Relaxed structures from a DFT study of C2H5 adsorbed on Si-terminated tetragonal WSi2(112)

They can include metastable forms and reference structures, such as a clean host or a free molecule. Learned potentials proposed many of the starting structures, and made any amorphous part.

A slab (C2H5Si60W24), relaxed in rev-vdW-DF2 with the first 48 atoms held:
91
Lattice="12.8777 0 0 -3.2607 9.6582 0 0 0 25" pbc="T T F"
Si 3.079 3.092 6
Si 9.518 3.092 6
Si -0.154 6.311 6
Si 6.285 6.311 6
Si 3.051 9.531 6
Si 9.49 9.531 6
Si 5.51 2.3 6.67
Si 11.949 2.3 6.67
Si 2.276 5.519 6.67
Si 8.715 5.519 6.67
Si -0.957 8.739 6.67
Si 5.482 8.739 6.67
W 1.479 1.485 7.322
W 7.918 1.485 7.322
W 4.685 4.705 7.322
W 11.124 4.705 7.322
W 1.451 7.924 7.322
W 7.89 7.924 7.322
Si 3.887 0.671 7.973
Si 10.326 0.671 7.973
Si 0.654 3.89 7.973
Si 7.093 3.89 7.973
Si 3.86 7.109 7.973
Si 10.299 7.109 7.973
Si 3.085 3.098 8.643
Si 9.524 3.098 8.643
Si -0.148 6.317 8.643
Si 6.29 6.317 8.643
Si 3.057 9.537 8.643
Si 9.496 9.537 8.643
W 5.493 2.283 9.294
W 11.932 2.283 9.294
W 2.26 5.503 9.294
W 8.699 5.503 9.294
W -0.973 8.722 9.294
W 5.465 8.722 9.294
Si 1.462 1.468 9.946
Si 7.901 1.468 9.946
Si 4.668 4.688 9.946
Si 11.107 4.688 9.946
Si 1.435 7.907 9.946
Si 7.874 7.907 9.946
Si 3.893 0.676 10.616
Si 10.332 0.676 10.616
Si 0.66 3.896 10.616
Si 7.099 3.896 10.616
Si 3.866 7.115 10.616
Si 10.304 7.115 10.616
W 3.075 3.09 11.271
W 9.517 3.091 11.273
W -0.148 6.306 11.261
W 6.283 6.31 11.273
W 3.051 9.529 11.27
W 9.484 9.535 11.265
Si 5.501 2.299 11.876
Si 11.94 2.301 11.877
Si 2.268 5.52 11.879
Si 8.713 5.519 11.88
Si -0.955 8.738 11.874
Si 5.478 8.738 11.878
Si 1.46 1.455 12.755
Si 7.905 1.455 12.762
Si 4.667 4.675 12.762
Si 11.1 4.686 12.79
Si 1.435 7.895 12.768
Si 7.882 7.888 12.774
W 3.915 0.702 13.183
W 10.356 0.704 13.185
W 0.678 3.92 13.178
W 7.116 3.92 13.17
W 3.892 7.141 13.178
W 10.327 7.135 13.158
Si 3.081 3.05 13.886
Si 9.506 3.071 13.878
Si -0.153 6.276 13.878
Si 6.302 6.257 13.887
Si 3.057 9.489 13.885
Si 9.494 9.481 13.881
Si 5.714 2.222 14.368
Si 12.122 2.228 14.376
Si 2.469 5.437 14.381
Si 5.684 8.646 14.377
Si -0.834 8.683 14.365
Si 8.902 5.449 14.509
C 8.881 5.512 16.415
H 9.943 5.468 16.717
H 8.529 6.526 16.675
H 6.996 4.494 16.835
H 8.411 3.426 16.864
C 8.057 4.437 17.121
H 8.121 4.544 18.215

A slab (C2H5Si60W24), relaxed in rev-vdW-DF2 with the first 48 atoms held:
91
Lattice="12.8777 0 0 -3.2607 9.6582 0 0 0 25" pbc="T T F"
Si 3.079 3.092 6
Si 9.518 3.092 6
Si -0.154 6.311 6
Si 6.285 6.311 6
Si 3.051 9.531 6
Si 9.49 9.531 6
Si 5.51 2.3 6.67
Si 11.949 2.3 6.67
Si 2.276 5.519 6.67
Si 8.715 5.519 6.67
Si -0.957 8.739 6.67
Si 5.482 8.739 6.67
W 1.479 1.485 7.322
W 7.918 1.485 7.322
W 4.685 4.705 7.322
W 11.124 4.705 7.322
W 1.451 7.924 7.322
W 7.89 7.924 7.322
Si 3.887 0.671 7.973
Si 10.326 0.671 7.973
Si 0.654 3.89 7.973
Si 7.093 3.89 7.973
Si 3.86 7.109 7.973
Si 10.299 7.109 7.973
Si 3.085 3.098 8.643
Si 9.524 3.098 8.643
Si -0.148 6.317 8.643
Si 6.29 6.317 8.643
Si 3.057 9.537 8.643
Si 9.496 9.537 8.643
W 5.493 2.283 9.294
W 11.932 2.283 9.294
W 2.26 5.503 9.294
W 8.699 5.503 9.294
W -0.973 8.722 9.294
W 5.465 8.722 9.294
Si 1.462 1.468 9.946
Si 7.901 1.468 9.946
Si 4.668 4.688 9.946
Si 11.107 4.688 9.946
Si 1.435 7.907 9.946
Si 7.874 7.907 9.946
Si 3.893 0.676 10.616
Si 10.332 0.676 10.616
Si 0.66 3.896 10.616
Si 7.099 3.896 10.616
Si 3.866 7.115 10.616
Si 10.304 7.115 10.616
W 3.076 3.09 11.271
W 9.518 3.091 11.273
W -0.148 6.306 11.261
W 6.284 6.31 11.274
W 3.052 9.529 11.27
W 9.484 9.535 11.265
Si 5.501 2.299 11.877
Si 11.941 2.301 11.877
Si 2.268 5.519 11.879
Si 8.714 5.518 11.88
Si -0.955 8.738 11.874
Si 5.478 8.737 11.878
Si 1.46 1.455 12.755
Si 7.906 1.454 12.761
Si 4.668 4.674 12.761
Si 11.1 4.686 12.791
Si 1.435 7.894 12.768
Si 7.883 7.888 12.774
W 3.915 0.702 13.183
W 10.356 0.704 13.185
W 0.679 3.919 13.178
W 7.117 3.92 13.17
W 3.893 7.14 13.178
W 10.327 7.135 13.158
Si 3.082 3.049 13.886
Si 9.507 3.071 13.879
Si -0.153 6.275 13.878
Si 6.303 6.256 13.887
Si 3.058 9.487 13.885
Si 9.495 9.48 13.881
Si 5.717 2.219 14.367
Si 12.123 2.227 14.377
Si 2.472 5.433 14.381
Si 5.685 8.645 14.378
Si -0.832 8.681 14.366
Si 8.903 5.449 14.508
C 8.882 5.514 16.414
H 9.943 5.471 16.718
H 8.53 6.53 16.671
H 6.996 4.495 16.832
H 8.412 3.431 16.872
C 8.056 4.443 17.123
H 8.115 4.556 18.217

A slab (C2H5Si60W24), relaxed in rev-vdW-DF2 with the first 48 atoms held:
91
Lattice="12.8777 0 0 -3.2607 9.6582 0 0 0 25" pbc="T T F"
Si 3.079 3.092 6
Si 9.518 3.092 6
Si -0.154 6.311 6
Si 6.285 6.311 6
Si 3.051 9.531 6
Si 9.49 9.531 6
Si 5.51 2.3 6.67
Si 11.949 2.3 6.67
Si 2.276 5.519 6.67
Si 8.715 5.519 6.67
Si -0.957 8.739 6.67
Si 5.482 8.739 6.67
W 1.479 1.485 7.322
W 7.918 1.485 7.322
W 4.685 4.705 7.322
W 11.124 4.705 7.322
W 1.451 7.924 7.322
W 7.89 7.924 7.322
Si 3.887 0.671 7.973
Si 10.326 0.671 7.973
Si 0.654 3.89 7.973
Si 7.093 3.89 7.973
Si 3.86 7.109 7.973
Si 10.299 7.109 7.973
Si 3.085 3.098 8.643
Si 9.524 3.098 8.643
Si -0.148 6.317 8.643
Si 6.29 6.317 8.643
Si 3.057 9.537 8.643
Si 9.496 9.537 8.643
W 5.493 2.283 9.294
W 11.932 2.283 9.294
W 2.26 5.503 9.294
W 8.699 5.503 9.294
W -0.973 8.722 9.294
W 5.465 8.722 9.294
Si 1.462 1.468 9.946
Si 7.901 1.468 9.946
Si 4.668 4.688 9.946
Si 11.107 4.688 9.946
Si 1.435 7.907 9.946
Si 7.874 7.907 9.946
Si 3.893 0.676 10.616
Si 10.332 0.676 10.616
Si 0.66 3.896 10.616
Si 7.099 3.896 10.616
Si 3.866 7.115 10.616
Si 10.304 7.115 10.616
W 3.085 3.086 11.261
W 9.517 3.09 11.273
W -0.16 6.316 11.265
W 6.285 6.309 11.269
W 3.048 9.529 11.271
W 9.49 9.53 11.272
Si 5.501 2.3 11.879
Si 11.947 2.299 11.88
Si 2.278 5.518 11.875
Si 8.712 5.517 11.877
Si -0.965 8.74 11.877
Si 5.473 8.738 11.877
Si 1.455 1.467 12.792
Si 7.901 1.455 12.762
Si 4.668 4.674 12.769
Si 11.115 4.67 12.778
Si 1.433 7.894 12.755
Si 7.876 7.893 12.76
W 3.912 0.7 13.178
W 10.35 0.699 13.171
W 0.683 3.916 13.158
W 7.126 3.921 13.178
W 3.888 7.141 13.184
W 10.328 7.143 13.184
Si 9.537 3.039 13.886
Si 3.08 3.057 13.879
Si -0.15 6.263 13.88
Si 6.29 6.269 13.883
Si 3.055 9.488 13.886
Si 9.478 9.511 13.876
Si 5.703 2.215 14.381
Si 8.905 5.437 14.375
Si 2.398 5.465 14.367
Si -0.788 8.669 14.376
Si 5.688 8.66 14.372
Si -0.746 2.231 14.511
C 12.091 2.264 16.42
H 11.347 1.52 16.749
H 0.205 1.902 16.745
H 10.807 4.012 16.715
H -0.336 4.387 16.679
C -1.076 3.644 17.015
H -1.049 3.614 18.115

A slab (C2H5Si60W24), relaxed in rev-vdW-DF2 with the first 48 atoms held:
91
Lattice="12.8777 0 0 -3.2607 9.6582 0 0 0 25" pbc="T T F"
Si 3.079 3.092 6
Si 9.518 3.092 6
Si -0.154 6.311 6
Si 6.285 6.311 6
Si 3.051 9.531 6
Si 9.49 9.531 6
Si 5.51 2.3 6.67
Si 11.949 2.3 6.67
Si 2.276 5.519 6.67
Si 8.715 5.519 6.67
Si -0.957 8.739 6.67
Si 5.482 8.739 6.67
W 1.479 1.485 7.322
W 7.918 1.485 7.322
W 4.685 4.705 7.322
W 11.124 4.705 7.322
W 1.451 7.924 7.322
W 7.89 7.924 7.322
Si 3.887 0.671 7.973
Si 10.326 0.671 7.973
Si 0.654 3.89 7.973
Si 7.093 3.89 7.973
Si 3.86 7.109 7.973
Si 10.299 7.109 7.973
Si 3.085 3.098 8.643
Si 9.524 3.098 8.643
Si -0.148 6.317 8.643
Si 6.29 6.317 8.643
Si 3.057 9.537 8.643
Si 9.496 9.537 8.643
W 5.493 2.283 9.294
W 11.932 2.283 9.294
W 2.26 5.503 9.294
W 8.699 5.503 9.294
W -0.973 8.722 9.294
W 5.465 8.722 9.294
Si 1.462 1.468 9.946
Si 7.901 1.468 9.946
Si 4.668 4.688 9.946
Si 11.107 4.688 9.946
Si 1.435 7.907 9.946
Si 7.874 7.907 9.946
Si 3.893 0.676 10.616
Si 10.332 0.676 10.616
Si 0.66 3.896 10.616
Si 7.099 3.896 10.616
Si 3.866 7.115 10.616
Si 10.304 7.115 10.616
W 3.079 3.09 11.27
W 9.512 3.096 11.265
W -0.158 6.309 11.27
W 6.284 6.311 11.273
W 3.05 9.529 11.273
W 9.497 9.525 11.261
Si 5.505 2.298 11.877
Si 11.95 2.299 11.876
Si 2.267 5.518 11.877
Si 8.707 5.521 11.877
Si -0.965 8.739 11.879
Si 5.482 8.737 11.879
Si 7.91 1.45 12.773
Si 1.463 1.455 12.767
Si 4.672 4.674 12.76
Si 11.105 4.674 12.757
Si 1.435 7.892 12.761
Si 7.865 7.905 12.796
W 3.92 0.701 13.178
W 10.354 0.697 13.158
W 0.682 3.921 13.184
W 7.122 3.924 13.184
W 3.884 7.139 13.172
W 10.323 7.139 13.178
Si 3.085 3.048 13.884
Si 9.522 3.043 13.881
Si -0.151 6.268 13.886
Si 6.272 6.293 13.879
Si 3.069 9.477 13.886
Si 9.491 9.494 13.877
Si 5.71 2.209 14.376
Si 12.076 2.24 14.367
Si 2.489 5.435 14.371
Si 8.888 5.449 14.376
Si -0.761 8.651 14.381
Si 5.649 8.681 14.509
C 5.617 8.705 16.418
H 4.963 7.882 16.749
H 7.656 9.433 16.724
H 5.127 9.65 16.711
H 7.513 7.663 16.76
C 7.01 8.601 17.046
H 6.952 8.629 18.144
